Relaxed structures from a DFT study of one Cr atom on free-standing monolayer 1H-TaS2 with O in place of one S of the upper face

They can include metastable forms and reference structures, such as a clean host or a free molecule. Learned potentials proposed many of the starting structures, and made any amorphous part.

A slab (CrOS31Ta16), relaxed in rev-vdW-DF2:
49
Lattice="13.3021 0 0 -6.6511 11.52 0 0 0 17" pbc="T T F"
S 5.985 11.145 6.339
S 9.761 0.017 7.048
S 4.89 8.452 7.045
Cr 1.069 0.615 7.127
S -1.659 2.89 7.085
S -4.98 8.649 7.088
S 1.574 8.595 7.148
S 6.541 0.056 7.229
S 8.296 2.917 7.233
S 3.316 5.642 7.227
S 6.67 5.736 7.228
S 9.931 5.74 7.15
S -0.006 5.755 7.194
S -1.671 8.647 7.196
S 4.97 2.871 7.3
S 3.257 0.043 7.448
S 1.659 2.8 7.442
Ta 11.607 0.828 8.409
Ta 6.516 9.645 8.41
Ta 3.322 9.601 8.593
Ta 10.028 3.854 8.735
Ta -1.731 6.69 8.722
Ta 1.703 6.693 8.741
Ta 8.342 6.765 8.736
Ta -0.002 9.656 8.744
Ta 8.256 0.98 8.759
Ta 6.619 3.83 8.834
Ta -0.083 3.882 8.797
Ta 4.972 6.663 8.758
Ta -3.329 9.51 8.805
O 0.301 0.176 8.908
Ta 5.011 1.038 8.934
Ta 3.402 3.823 8.929
Ta 2.051 1.188 9.473
S 10.09 0 10.141
S 5.039 8.74 10.141
S 11.69 2.657 10.2
S 1.697 8.663 10.241
S 8.14 8.802 10.203
S 8.389 2.889 10.32
S -0.024 5.816 10.303
S 6.69 5.83 10.325
S 9.954 5.751 10.316
S -1.626 8.597 10.309
S 3.334 5.826 10.393
S 0.06 11.5 10.397
S 5.058 2.925 10.511
S 1.566 3.118 10.655
S -3.175 11.323 10.661
